Relaxed surfaces of Bi2WO6 (C2/m)

Miller indices refer to the conventional cell with roughly a = 16.2 Å, b = 3.8 Å, c = 8.2 Å, beta = 102.2°. A slab's termination, or an adsorbate's site, needn't be the most stable one. Unless it was free, the lattice is the bulk crystal's, which may come from another functional.

A (110) slab (12 Bi, 36 O and 6 W atoms), relaxed in r2SCAN+rVV10 with the first 20 atoms held:
54
Lattice="8.2082 0 0 -1.6612 8.0949 0 0 0 25.7959" pbc="T T F"
O 0.942 7.1 11.023
O 3.944 7.299 11.071
Bi 0.02 1.644 11.662
Bi 4.372 1.856 11.713
O 2.218 2.638 11.903
O 6.4 2.979 11.985
O 0.051 5.064 12.49
O 2.631 5.554 12.608
O 5.443 5.678 12.638
W 0.779 6.695 12.884
W 4.107 6.807 12.911
O -0.558 7.825 13.158
O 2.255 7.949 13.188
O 6.496 0.344 13.306
O 0.147 2.429 13.811
O 4.329 2.769 13.893
Bi 2.175 3.552 14.083
Bi 6.527 3.764 14.134
O 0.942 6.204 14.725
O 3.944 6.403 14.773
O 5.927 0.394 7.497
Bi 4.248 2.501 8.128
Bi 0.019 2.245 8.206
O 1.758 0.414 8.371
O 2.162 3.175 8.515
O 6.307 3.333 8.495
O 2.559 6.586 8.537
O 5.159 6.178 8.829
O -0.005 5.794 8.861
W 4.275 7.68 9.068
W 0.976 7.211 9.184
O 4.222 0.825 9.491
O 7.291 0.777 9.638
O 0.15 3.23 10.123
O 4.289 3.564 10.138
Bi 6.383 4.601 10.263
Bi 2.146 4.297 10.36
Bi 4.401 1.111 15.436
Bi 0.164 0.806 15.532
O 2.258 1.843 15.658
O 6.397 2.177 15.673
O -0.744 4.63 16.158
O 2.325 4.583 16.305
W 3.909 6.291 16.612
W 0.61 5.822 16.728
O 4.891 7.708 16.935
O -0.273 7.324 16.966
O 0.24 2.074 17.301
O 4.385 2.232 17.281
O 2.327 6.916 17.259
O 4.789 4.994 17.425
Bi 6.528 3.163 17.59
Bi 2.299 2.907 17.668
O 0.62 5.014 18.299

A (110) slab (12 Bi, 36 O and 6 W atoms), relaxed in r2SCAN+rVV10 with the first 18 atoms held:
54
Lattice="8.2082 0 0 -1.6612 8.0949 0 0 0 25.3395" pbc="T T F"
O 0.051 5.064 11.071
O 2.631 5.554 11.19
O 5.443 5.678 11.22
W 0.779 6.695 11.466
W 4.107 6.807 11.493
O -0.558 7.825 11.74
O 2.255 7.949 11.77
O 6.496 0.344 11.888
O 0.147 2.429 12.393
O 4.329 2.769 12.475
Bi 2.175 3.552 12.664
Bi 6.527 3.764 12.716
O 0.942 6.204 13.306
O 3.944 6.403 13.355
Bi 0.02 0.748 13.945
Bi 4.372 0.96 13.996
O 2.218 1.743 14.186
O 6.4 2.083 14.268
O -0.019 7.109 6.675
O 5.181 7.133 6.802
O 4.201 0.702 7.105
O 2.567 6.498 7.778
W 1.03 7.808 7.818
W 4.055 7.869 7.848
O 1.895 1.207 8.42
O 6.493 1.274 8.466
O 0.112 3.537 8.82
O 4.404 3.854 9.11
Bi 2.325 4.562 9.088
Bi 6.594 4.739 9.307
O 0.773 6.941 9.504
O 4.138 7.142 9.6
Bi 0.169 1.758 10.003
Bi 4.414 2.034 10.296
O 2.264 2.766 10.638
O 6.386 3.054 10.642
O 5.311 4.576 14.94
O -0.026 4.21 14.995
O 2.572 4.782 15.023
W 0.773 5.781 15.335
W 4.128 5.847 15.283
O -0.535 7.054 15.361
O 5.092 7.514 15.369
O 2.358 7.224 15.513
O 0.095 1.558 16.098
O 4.29 1.825 16.154
Bi 2.132 2.509 16.334
Bi 6.347 2.734 16.373
O 0.951 5.678 17.097
O 4.159 5.832 17.077
Bi 6.358 7.775 17.166
O 2.172 0.739 17.513
Bi 2.495 7.93 17.529
O 6.26 0.917 17.66

A (110) slab (20 Bi, 60 O and 10 W atoms), relaxed in r2SCAN+rVV10 with the first 34 atoms held:
90
Lattice="8.2082 0 0 -1.6612 8.0949 0 0 0 33.1987" pbc="T T F"
O -0.558 7.825 13.158
O 2.255 7.949 13.188
O 6.496 0.344 13.306
O 0.147 2.429 13.811
O 4.329 2.769 13.893
Bi 2.175 3.552 14.083
Bi 6.527 3.764 14.134
O 0.942 6.204 14.725
O 3.944 6.403 14.773
Bi 0.02 0.748 15.363
Bi 4.372 0.96 15.415
O 2.218 1.743 15.604
O 6.4 2.083 15.686
O 0.051 4.168 16.191
O 2.631 4.658 16.31
O 5.443 4.782 16.34
W 0.779 5.8 16.586
W 4.107 5.911 16.613
O -0.558 6.929 16.859
O 2.255 7.053 16.889
O 4.834 7.543 17.008
O 0.147 1.533 17.512
O 4.329 1.873 17.595
Bi 2.175 2.656 17.784
Bi 6.527 2.868 17.835
O 0.942 5.308 18.426
O 3.944 5.507 18.474
Bi 4.372 0.064 19.116
Bi 6.567 7.947 19.065
O 2.218 0.847 19.305
O 6.4 1.187 19.388
O 0.051 3.272 19.892
O 2.631 3.762 20.011
O 5.443 3.886 20.041
O 6.086 0.224 7.303
Bi 4.253 2.555 8.125
O 1.822 0.349 8.238
Bi 0.044 2.176 8.231
O 6.37 3.327 8.44
O 2.154 3.135 8.515
O 2.628 6.513 8.615
O 5.247 6.107 8.798
W 4.33 7.613 8.891
O 0.093 5.803 9.085
W 1.052 7.282 9.213
O 4.321 0.782 9.338
O 7.251 0.718 9.607
O 4.303 3.503 10.106
O 0.156 3.108 10.175
Bi 6.417 4.54 10.219
Bi 2.094 4.227 10.364
O 4.004 7.258 11.029
O 0.913 7.534 11.011
Bi -0.09 1.48 11.817
Bi 4.364 1.759 11.769
O 2.272 2.635 11.94
O 6.376 2.864 12.004
O 0.114 5.179 12.277
O 2.613 5.592 12.625
O 5.44 5.614 12.667
W 4.122 6.779 12.796
W 0.8 6.713 12.921
W 4.086 4.998 20.278
W 0.764 4.932 20.402
O -0.554 6.097 20.532
O 2.273 6.119 20.573
O 4.772 6.531 20.922
O 0.171 0.752 21.194
O 4.275 0.981 21.259
Bi 2.183 1.857 21.429
Bi 6.637 2.136 21.382
O 3.973 4.177 22.187
O 0.882 4.453 22.17
Bi 2.792 7.484 22.834
O 6.391 0.508 23.023
Bi 6.677 7.171 22.979
O 2.244 0.113 23.093
O 7.504 2.898 23.591
O 2.226 2.834 23.861
W 3.834 4.429 23.986
O 4.793 5.908 24.114
W 0.556 4.098 24.308
O -0.362 5.604 24.401
O 2.258 5.198 24.584
O 4.393 0.481 24.684
O 0.177 0.289 24.759
Bi 6.503 1.44 24.968
O 4.725 3.267 24.961
Bi 2.294 1.061 25.074
O 0.461 3.392 25.896

A (110) slab (20 Bi, 60 O and 10 W atoms), relaxed in r2SCAN+rVV10 with the first 35 atoms held:
90
Lattice="8.2082 0 0 -1.6612 8.0949 0 0 0 32.7423" pbc="T T F"
Bi 6.527 3.764 12.716
O 0.942 6.204 13.306
O 3.944 6.403 13.355
Bi 0.02 0.748 13.945
Bi 4.372 0.96 13.996
O 2.218 1.743 14.186
O 6.4 2.083 14.268
O 0.051 4.168 14.773
O 2.631 4.658 14.891
O 5.443 4.782 14.921
W 0.779 5.8 15.168
W 4.107 5.911 15.195
O -0.558 6.929 15.441
O 2.255 7.053 15.471
O 4.834 7.543 15.59
O 0.147 1.533 16.094
O 4.329 1.873 16.177
Bi 2.175 2.656 16.366
Bi 6.527 2.868 16.417
O 0.942 5.308 17.008
O 3.944 5.507 17.056
Bi 6.567 7.947 17.646
Bi 4.372 0.064 17.698
O 2.218 0.847 17.887
O 6.4 1.187 17.97
O 0.051 3.272 18.474
O 2.631 3.762 18.593
O 5.443 3.886 18.623
W 0.779 4.904 18.869
W 4.107 5.016 18.896
O -0.558 6.033 19.142
O 2.255 6.157 19.172
O 4.834 6.647 19.291
O 0.147 0.637 19.795
O 4.329 0.978 19.878
O 0.033 7.048 6.664
O 5.034 7.118 6.732
O 4.157 0.658 7.169
W 0.953 7.813 7.873
W 4.04 7.863 7.897
O 2.511 6.579 8.126
O 1.776 1.237 8.318
O 6.512 1.274 8.434
O 0.084 3.598 8.897
Bi 2.348 4.429 8.989
O 4.457 3.834 9.137
Bi 6.548 4.781 9.39
O 0.464 6.97 9.537
O 4.435 7.058 9.592
Bi 0.137 1.772 9.977
Bi 4.42 2.027 10.319
O 2.247 2.744 10.578
O 6.398 3.006 10.648
O 2.559 5.548 10.916
O -0.121 5.077 11.234
O 5.427 5.564 11.393
W 0.71 6.714 11.458
W 4.106 6.784 11.463
O 2.259 7.837 11.623
O -0.524 7.893 11.831
O 6.43 0.305 11.85
O 0.164 2.425 12.429
O 4.318 2.703 12.428
Bi 2.084 3.518 12.684
Bi 2.166 1.825 20.023
Bi 6.499 1.989 20.113
O 0.985 4.446 20.672
O 3.928 4.633 20.721
Bi 6.512 6.947 21.146
Bi 2.657 7.177 21.266
O 0.588 8.079 21.633
O 6.343 0.215 21.663
O -0.045 2.412 22.166
O 5.29 2.74 22.247
O 2.555 2.937 22.304
W 0.781 3.922 22.695
W 4.134 4.013 22.694
O -0.479 5.254 22.686
O 5.13 5.615 22.749
O 2.374 5.334 22.943
O -1.544 7.821 23.391
O 2.63 8.051 23.619
Bi 2.126 0.695 23.7
Bi 6.373 0.859 23.735
O 0.822 3.673 24.433
O 4.129 3.865 24.456
Bi 6.528 5.972 24.505
Bi 2.561 6.211 24.893
O 0.477 6.988 24.879
O 4.681 7.17 25.016
